Relaxed surfaces of BeB9O16H3 (P1)

Miller indices refer to the conventional cell with roughly a = 10.4 Å, b = 4.2 Å, c = 4.7 Å, alpha = 89.9°, beta = 90.7°, gamma = 89.9°. A slab's termination, or an adsorbate's site, needn't be the most stable one. Unless it was free, the lattice is the bulk crystal's, which may come from another functional.

A (100) slab (9 B, 1 Be, 3 H and 16 O atoms), relaxed in r2SCAN with the first 11 atoms held:
29
Lattice="4.2031 0 0 0.0132 4.6844 0 0 0 23.3696" pbc="T T F"
H 1.866 3.272 9.856
O 3.604 1.056 10.341
Be 2.067 0.648 10.439
O 1.795 3.755 10.699
O 1.4 1.582 11.564
B 4.155 1.354 11.678
B 2.02 2.856 11.85
O 3.481 2.696 12.104
O 3.794 0.37 12.597
B 4.105 3.767 12.972
O 1.394 3.456 13.051
O 1.8 1.125 6.598
H 1.962 2.067 6.707
O 1.364 3.771 7.709
B 1.941 0.405 7.752
B 0.067 3.661 8.062
O 3.487 0.179 8.154
O 3.694 2.535 8.491
O 1.381 1.053 9.016
B 4.15 1.282 8.975
O 3.5 3.51 14.337
B 2.037 3.297 14.447
O 1.618 2.082 14.983
O 1.42 4.426 15.202
B 2.203 0.937 15.32
B 4.098 4.207 15.63
O 3.48 0.805 15.703
H 4.143 2.505 16.611
O 3.949 3.438 16.747

A (210) slab (36 B, 4 Be, 12 H and 64 O atoms), relaxed in r2SCAN with the first 45 atoms held:
116
Lattice="4.6845 0 0 -0.1816 13.4194 0 0 0 26.3665" pbc="T T F"
B 3.608 13.307 11.015
B 3.484 6.508 11.075
Be 0.496 9.971 11.123
O 3.603 10.35 11.067
B 0.957 3.246 11.174
O 2.432 7.414 11.223
O 1.428 11.268 11.306
O 3.522 1.33 11.399
O 1.182 4.664 11.775
B 1.177 7.538 11.829
H 2.127 4.815 12.047
B 2.704 11.105 11.965
O 3.664 5.605 12.163
O 3.302 12.434 12.228
O 0.767 2.397 12.288
O 0.908 8.934 12.259
B 4.217 1.869 12.625
B 0.244 5.376 12.73
H 2.31 2.637 13.025
O 0.911 6.662 12.985
O 3.254 2.94 13.103
O 2.548 10.388 13.263
B 1.208 9.631 13.526
O 2.025 0.297 13.608
O 4.356 0.762 13.624
B 3.081 13.132 13.587
O 0.223 10.572 13.822
H 3.131 7.015 13.872
O 0.1 4.624 14.021
O 3.614 7.718 14.344
B 3.62 10.675 14.292
B 3.495 3.876 14.352
Be 0.507 7.339 14.4
B 0.969 0.614 14.45
O 2.444 4.782 14.5
O 1.439 8.635 14.582
O 3.352 12.117 14.676
O 1.193 2.032 15.052
B 1.188 4.906 15.105
B 2.716 8.473 15.242
H 2.138 2.183 15.323
O 3.676 2.973 15.44
O 0.92 6.301 15.536
O 3.314 9.802 15.505
O 0.598 13.184 15.565
O 2.439 2.311 6.852
O 0.097 2.248 7.008
O 2.038 5.569 7.027
O 4.375 5.888 7.055
B 1.3 1.778 7.307
B 3.273 5.193 7.32
B 3.572 2.539 7.642
O -0.014 10.008 7.558
H 3.074 12.063 7.658
B 0.891 5.831 7.82
O 2.359 10.089 7.818
O 3.449 12.947 7.866
B 3.529 9.442 8.038
O 1.446 0.598 8.13
O 3.502 3.962 8.158
O 1.103 7.297 8.434
B 1.079 10.175 8.444
H 2.053 7.509 8.601
Be 0.182 12.911 8.555
B 2.764 0.367 8.726
O 3.608 8.301 8.828
O 3.46 1.628 8.967
O 0.799 4.995 9.007
O 0.961 11.609 8.962
B 4.248 4.484 9.363
B 0.228 8.02 9.397
H 2.312 5.28 9.725
O 0.905 9.307 9.683
O 3.265 5.57 9.825
O 2.474 13.062 10.041
B 1.254 12.207 10.249
B 3.252 2.349 10.312
O 2.003 2.907 10.319
O 4.349 3.38 10.356
O 0.136 13.144 10.354
O 0.076 7.275 10.723
H 3.132 9.557 10.733
B 4.04 12.683 15.927
B 0.246 2.733 16.039
H 2.307 0.006 16.338
O 0.909 4.039 16.281
O 3.252 0.285 16.43
O 2.586 7.753 16.507
B 1.242 6.995 16.776
B 3.135 10.489 16.896
O 4.213 11.554 16.934
O 1.869 11.018 16.956
O 0.293 7.974 17.06
O 0.159 1.928 17.205
B 3.675 7.971 17.543
B 3.666 1.326 17.665
Be 0.683 4.551 17.847
O 1.54 5.972 17.813
B 0.825 11.378 17.782
O 2.672 2.272 17.945
H 3.195 3.908 17.925
O 3.413 9.459 17.971
O 3.652 4.791 18.057
B 2.87 5.909 18.229
O 1.204 12.798 18.426
O 3.442 7.069 18.617
H 2.165 12.917 18.635
O 3.935 0.352 18.742
B 1.648 2.479 18.863
O 0.546 10.63 18.941
B 0.578 0.409 19.006
O 1.191 3.715 19.015
B 4.231 9.77 19.12
O 1.226 1.388 19.647
H 3.33 8.497 20.274
O 3.996 9.189 20.301
